Relaxed structures: F-43m NbFeSb(110) on F-43m ZrCoBi(110)

1 cell of NbFeSb(110) on 1 of ZrCoBi(110), with [1-10] along [1-10]; the film is strained by +4.3% and +4.3% in the plane and −3.3% along its normal. The learned potential PET-MAD placed the film on the substrate, for up to three pairs of terminations. DFT then relaxed up to 6 Å on each side of the interface, with the rest of the substrate held and the rest of the film rigid, and the same atoms of each slab alone.

The interface (11 Bi, 11 Co, 11 Fe, 11 Nb, 11 Sb and 11 Zr atoms), relaxed in r2SCAN+rVV10:
66
Lattice="4.361 0 0 0 6.1675 0 0 0 57.6" pbc="T T F"
Bi 4.358 3.041 6.597
Co 2.177 4.608 7.035
Zr 4.358 6.137 6.971
Zr 2.18 3.105 8.926
Co 4.358 1.503 8.972
Bi 2.178 0.031 9.071
Bi 4.36 3.071 11.154
Co 2.179 4.622 11.2
Zr 0 6.151 11.204
Bi 2.18 0 13.348
Co 0 1.542 13.348
Zr 2.18 3.084 13.348
Zr 0 0 15.529
Bi 0 3.084 15.529
Co 2.18 4.626 15.529
Bi 2.18 0 17.709
Co 0 1.542 17.709
Zr 2.18 3.084 17.709
Zr 0 0 19.89
Bi 0 3.084 19.89
Co 2.18 4.626 19.89
Bi 2.18 0 22.07
Co 0 1.542 22.07
Zr 2.18 3.084 22.07
Zr 0.001 0.007 24.245
Bi 0 3.092 24.238
Co 2.18 4.626 24.246
Bi 2.182 0 26.424
Co 0.001 1.552 26.402
Zr 2.181 3.082 26.407
Zr 0.002 0.018 28.598
Bi 0.001 3.104 28.578
Co 2.181 4.636 28.644
Sb 2.183 0.087 30.672
Fe 0.002 1.574 30.737
Nb 2.182 3.137 30.696
Nb 0.002 0.075 32.684
Sb 0.002 3.189 32.705
Fe 2.183 4.644 32.678
Sb 2.183 0.096 34.701
Fe 0.003 1.574 34.713
Nb 2.183 3.15 34.71
Nb 0.003 0.061 36.717
Sb 0.002 3.18 36.719
Fe 2.182 4.664 36.718
Sb 2.182 0.096 38.739
Fe 0.002 1.58 38.738
Nb 2.184 3.145 38.737
Nb 0.003 0.061 40.757
Sb 0.002 3.18 40.759
Fe 2.182 4.664 40.758
Sb 2.182 0.096 42.779
Fe 0.002 1.58 42.778
Nb 2.184 3.145 42.776
Nb 0.003 0.061 44.796
Sb 0.002 3.18 44.798
Fe 2.182 4.664 44.797
Fe 0.002 1.573 46.785
Nb 2.185 3.136 46.787
Sb 2.181 0.081 46.852
Sb 0.002 3.194 48.792
Nb 0.003 0.091 48.917
Fe 2.182 4.588 48.87
Fe 0.004 1.588 50.659
Nb 2.182 3.107 50.724
Sb 2.181 0.049 51.019

The strained slab of F-43m NbFeSb(110) alone (11 Fe, 11 Nb and 11 Sb atoms), relaxed in r2SCAN+rVV10:
33
Lattice="4.361 0 0 0 6.1675 0 0 0 33.6" pbc="T T F"
Sb 2.185 0.021 6.561
Fe 0.004 1.615 6.896
Nb 2.185 3.135 6.86
Nb 0.004 0.14 8.66
Fe 2.185 4.606 8.687
Sb 0.004 3.231 8.786
Sb 2.185 0.094 10.724
Fe 0.004 1.593 10.772
Nb 2.185 3.136 10.773
Nb 0.005 0.073 12.761
Sb 0.004 3.192 12.763
Fe 2.184 4.675 12.762
Sb 2.184 0.108 14.783
Fe 0.004 1.591 14.782
Nb 2.186 3.157 14.781
Nb 0.005 0.073 16.801
Sb 0.004 3.192 16.803
Fe 2.184 4.675 16.802
Sb 2.184 0.108 18.823
Fe 0.004 1.591 18.822
Nb 2.186 3.157 18.821
Nb 0.005 0.073 20.84
Sb 0.004 3.192 20.843
Fe 2.184 4.675 20.842
Fe 0.003 1.585 22.829
Nb 2.186 3.148 22.831
Sb 2.183 0.092 22.896
Sb 0.003 3.205 24.836
Fe 2.184 4.599 24.914
Nb 0.005 0.102 24.962
Fe 0.006 1.599 26.703
Nb 2.184 3.118 26.768
Sb 2.183 0.06 27.063
